Relaxed crystal structures

RbAlSi3O8 (P-1), relaxed in r2SCAN:
{"group": "P-1", "cell": {"a": 7.274, "b": 7.732, "c": 7.993, "alpha": 111.41, "beta": 104.64, "gamma": 104.21}, "sites": [["Rb", "2i", 0.1417, 0.2958, 0.2873], ["Al", "2i", 0.2167, 0.8179, 0.2028], ["Si", "2i", 0.2323, 0.1976, 0.8262], ["Si", "2i", 0.3395, 0.6, 0.8445], ["Si", "2i", 0.35, 0.8351, 0.6036], ["O", "2i", 0.0177, 0.1509, 0.8514], ["O", "2i", 0.2192, 0.6628, 0.9826], ["O", "2i", 0.2385, 0.9898, 0.683], ["O", "2i", 0.2551, 0.7239, 0.3708], ["O", "2i", 0.2735, 0.3567, 0.7376], ["O", "2i", 0.2805, 0.6568, 0.6667], ["O", "2i", 0.406, 0.056, 0.3016], ["O", "2i", 0.4126, 0.2953, 0.0411]]}

RbAlP (C2/m), relaxed in r2SCAN:
{"group": "C2/m", "cell": {"a": 10.714, "b": 3.963, "c": 8.427, "beta": 119.74}, "sites": [["Rb", "4i", 0.0717, 0, 0.3626], ["Al", "4i", 0.3512, 0, 0.9589], ["P", "4i", 0.2877, 0, 0.2027]]}

RbAlP (P63/mmc), relaxed in r2SCAN:
{"group": "P6_3/mmc", "cell": {"a": 3.952, "c": 27.841}, "sites": [["Rb", "4f", "1/3", "2/3", 0.9122], ["Al", "4e", 0, 0, 0.202], ["P", "4f", "1/3", "2/3", 0.1735]]}

Rb2AlH2F3 (Cmmm), relaxed in r2SCAN:
{"group": "Cmmm", "cell": {"a": 8.458, "b": 8.938, "c": 3.818}, "sites": [["Rb", "4e", 0.25, 0.25, 0], ["Al", "2c", 0.5, 0, 0.5], ["H", "4h", 0.2994, 0, 0.5], ["F", "2b", 0.5, 0, 0], ["F", "4j", 0, 0.2963, 0.5]]}

RbAlS3 (Cc), relaxed in r2SCAN:
{"group": "Cc", "cell": {"a": 7.952, "b": 12.189, "c": 6.45, "beta": 116.46}, "sites": [["Rb", "4a", 0, 0.1637, 0], ["Al", "4a", 0.0274, 0.4757, 0.5996], ["S", "4a", 0.1994, 0.4278, 0.9691], ["S", "4a", 0.2705, 0.0735, 0.5648], ["S", "4a", 0.4021, 0.1711, 0.8649]]}

Rb2KAlF6 (Fm-3m), relaxed in r2SCAN:
{"group": "Fm-3m", "cell": {"a": 8.654}, "sites": [["Rb", "8c", 0.25, 0.25, 0.25], ["K", "4a", 0, 0, 0], ["Al", "4b", 0.5, 0.5, 0.5], ["F", "24e", 0.2902, 0, 0]]}
